Relaxed structures: R-3m Ba3V2O8(01-12) on Pbca PdS2(001)

2 cells of Ba3V2O8(01-12) on 3 of PdS2(001), with [2-1-10] along [010]; the film is strained by +4.9% and −3.3% in the plane and −0.5% along its normal. The learned potential PET-MAD placed the film on the substrate, for up to three pairs of terminations. DFT then relaxed up to 6 Å on each side of the interface, with the rest of the substrate held and the rest of the film rigid, and the same atoms of each slab alone.

The strained slab of R-3m Ba3V2O8(01-12) alone (24 Ba, 64 O and 16 V atoms), relaxed in r2SCAN+rVV10:
104
Lattice="0 5.5589 0 -16.4398 0 0 0 0 32" pbc="T T F"
O -9.669 0.937 7.106
O -1.456 1.31 7.105
Ba -8.945 3.798 7.614
Ba -0.732 3.986 7.615
O -12.378 0.606 7.815
O -4.165 1.637 7.817
V -10.829 0.967 8.346
V -2.616 1.267 8.346
O -7.3 2.487 9.126
O -7.223 5.182 9.142
O -15.52 5.303 9.115
O -10.734 2.501 9.175
O -15.442 2.608 9.151
O -2.521 5.284 9.159
Ba -13.069 4.021 9.349
Ba -4.852 3.773 9.354
O -2.236 2.511 9.493
O -10.451 5.272 9.482
V -7.03 1.067 10.037
V -15.25 1.157 10.036
O -13.681 1.07 10.723
O -5.46 1.138 10.723
Ba -8.847 3.869 11.161
Ba -0.626 3.921 11.162
O -8.223 1.067 11.281
O -0.003 1.144 11.28
O -11.878 3.901 11.725
O -3.657 3.913 11.726
Ba -11.226 1.118 11.836
Ba -3.007 1.116 11.839
O -14.667 3.861 12.256
O -6.446 3.861 12.253
V -13.108 3.881 12.933
V -4.888 3.881 12.933
O -9.465 2.553 13.564
O -1.245 2.553 13.564
O -9.507 5.285 13.591
O -1.287 5.285 13.591
Ba -15.304 1.119 13.758
Ba -7.084 1.119 13.758
O -12.875 2.504 13.928
O -4.655 2.504 13.928
O -12.933 5.234 13.957
O -4.713 5.234 13.957
V -9.283 3.907 14.587
V -1.063 3.907 14.587
O -15.946 3.861 15.29
O -7.726 3.861 15.29
Ba -11.132 1.11 15.614
Ba -2.912 1.11 15.614
O -10.506 3.934 15.792
O -2.286 3.934 15.792
O -14.101 1.081 16.214
O -5.881 1.081 16.214
Ba -13.476 3.897 16.395
Ba -5.256 3.897 16.395
O -8.663 1.134 16.723
O -0.443 1.134 16.723
V -15.323 1.101 17.422
V -7.103 1.101 17.422
O -11.722 2.506 18.079
O -3.502 2.506 18.079
O -11.68 5.332 18.052
O -3.46 5.332 18.052
Ba -9.299 3.898 18.247
Ba -1.079 3.898 18.247
O -15.148 2.455 18.446
O -6.928 2.455 18.446
O -15.09 5.283 18.417
O -6.87 5.283 18.417
V -11.498 1.128 19.075
V -3.278 1.128 19.075
O -9.935 1.139 19.741
O -1.715 1.139 19.741
Ba -13.385 3.892 20.145
Ba -5.165 3.892 20.145
O -12.719 1.108 20.292
O -4.499 1.108 20.292
O -16.407 3.906 20.733
O -8.187 3.906 20.733
Ba -15.755 1.115 20.843
Ba -7.535 1.115 20.843
O -10.948 3.906 21.248
O -2.728 3.906 21.248
V -9.393 3.897 21.964
V -1.173 3.897 21.964
O -14.063 2.479 22.648
O -5.844 2.479 22.648
O -14.067 5.309 22.638
O -5.847 5.309 22.638
Ba -11.574 1.109 22.673
Ba -3.354 1.109 22.673
O -9.171 2.46 22.863
O -0.951 2.46 22.863
O -9.169 5.325 22.876
O -0.949 5.325 22.876
V -13.801 3.899 23.621
V -5.581 3.899 23.621
O -12.201 3.91 24.099
O -3.981 3.91 24.099
Ba -15.68 1.113 24.357
Ba -7.46 1.113 24.357
O -14.927 3.912 24.9
O -6.707 3.912 24.9
